Relaxed surfaces of PbAu2Al3 (P-3m1)

Miller indices refer to the conventional cell with roughly a = 4.3 Å, c = 15.8 Å. A slab's termination, or an adsorbate's site, needn't be the most stable one. Unless it was free, the lattice is the bulk crystal's, which may come from another functional.

A (0001) slab (6 Al, 4 Au and 2 Pb atoms), relaxed in RPBE:
12
Lattice="4.3276 0 0 -2.1638 3.7478 0 0 0 28.1157" pbc="T T F"
Pb 0 2.499 7.247
Au 0 0 8.893
Al 2.164 1.249 9.607
Al 0 0 11.465
Au 2.164 1.249 12.297
Al 0 2.499 13.169
Al 2.164 1.249 14.947
Au 0 2.499 15.818
Al 0 0 16.651
Al 0 2.499 18.509
Au 0 0 19.223
Pb 2.164 1.249 20.869

A (0001) slab with O added as an adsorbate (18 Al, 12 Au, 1 O and 6 Pb atoms), relaxed in RPBE with the first 18 atoms held:
37
Lattice="0 7.4956 0 -6.4914 3.7478 0 0 0 28.1157" pbc="T T F"
Pb -4.328 2.499 5.997
Pb 0 2.499 5.997
Pb -2.164 6.246 5.997
Au 0 0 7.643
Au -2.164 3.748 7.643
Au -4.328 7.496 7.643
Al -2.164 1.249 8.357
Al -4.328 4.997 8.357
Al 0 4.997 8.357
Al 0 0 10.215
Al -2.164 3.748 10.215
Al -4.328 7.496 10.215
Au -2.164 1.249 11.047
Au -4.328 4.997 11.047
Au 0 4.997 11.047
Al -4.328 2.499 11.919
Al 0 2.499 11.919
Al -2.164 6.246 11.919
Al -2.144 1.256 13.675
Al -4.347 5.01 13.69
Al -6.489 8.722 13.687
Au -2.173 6.265 14.517
Au -4.322 9.988 14.533
Au -0.002 2.486 14.665
Al -2.166 3.765 15.324
Al -4.334 7.492 15.424
Al -6.476 11.218 15.375
Al -2.209 6.392 17.14
Al -4.071 2.459 17.18
Al -6.306 5.972 17.478
Au -2.106 4.002 17.863
Au -6.329 10.832 17.927
Au -4.304 7.552 18.05
O -0.793 2.369 18.995
Pb -4.297 4.862 19.623
Pb -1.918 7.971 19.864
Pb -6.456 8.395 19.897

A (0001) slab with O added as an adsorbate (18 Al, 12 Au, 1 O and 6 Pb atoms), relaxed in RPBE with the first 18 atoms held:
37
Lattice="0 7.4956 0 -6.4914 3.7478 0 0 0 28.1157" pbc="T T F"
Pb -4.328 2.499 5.997
Pb 0 2.499 5.997
Pb -2.164 6.246 5.997
Au 0 0 7.643
Au -2.164 3.748 7.643
Au -4.328 7.496 7.643
Al -2.164 1.249 8.357
Al -4.328 4.997 8.357
Al 0 4.997 8.357
Al 0 0 10.215
Al -2.164 3.748 10.215
Al -4.328 7.496 10.215
Au -2.164 1.249 11.047
Au -4.328 4.997 11.047
Au 0 4.997 11.047
Al -4.328 2.499 11.919
Al 0 2.499 11.919
Al -2.164 6.246 11.919
Al -2.157 1.253 13.681
Al -4.335 5.001 13.681
Al 0 4.989 13.681
Au -4.328 2.499 14.547
Au -2.164 6.246 14.547
Au 0 2.499 14.611
Al 0 0 15.359
Al -2.164 3.748 15.359
Al -4.328 7.496 15.359
Al -4.328 2.499 17.222
Al -2.164 6.246 17.222
Al 0 2.499 17.403
Au -2.266 3.807 17.917
Au 0 7.378 17.917
Au -4.226 7.554 17.917
O 0 2.499 19.234
Pb -2.136 1.265 19.733
Pb -4.355 5.013 19.733
Pb 0 4.965 19.733

A (0001) slab (18 Al, 12 Au and 6 Pb atoms), relaxed in RPBE with the first 18 atoms held:
36
Lattice="0 7.4956 0 -6.4914 3.7478 0 0 0 28.1157" pbc="T T F"
Pb -4.328 2.499 5.997
Pb 0 2.499 5.997
Pb -2.164 6.246 5.997
Au 0 0 7.643
Au -2.164 3.748 7.643
Au -4.328 7.496 7.643
Al -2.164 1.249 8.357
Al -4.328 4.997 8.357
Al 0 4.997 8.357
Al 0 0 10.215
Al -2.164 3.748 10.215
Al -4.328 7.496 10.215
Au -2.164 1.249 11.047
Au -4.328 4.997 11.047
Au 0 4.997 11.047
Al -4.328 2.499 11.919
Al 0 2.499 11.919
Al -2.164 6.246 11.919
Al -2.165 1.256 13.692
Al -4.329 5.002 13.692
Al 0 5.003 13.692
Au -4.328 2.505 14.563
Au -0.001 2.505 14.562
Au -2.165 6.253 14.561
Al -0.002 0.006 15.392
Al -2.164 3.756 15.392
Al -4.328 7.502 15.393
Al -4.327 2.511 17.258
Al -0.001 2.511 17.257
Al -2.165 6.26 17.257
Au 0 0.012 17.972
Au -2.164 3.763 17.972
Au -4.329 7.509 17.973
Pb -2.164 1.263 19.628
Pb -4.328 5.008 19.629
Pb -0.001 5.01 19.629
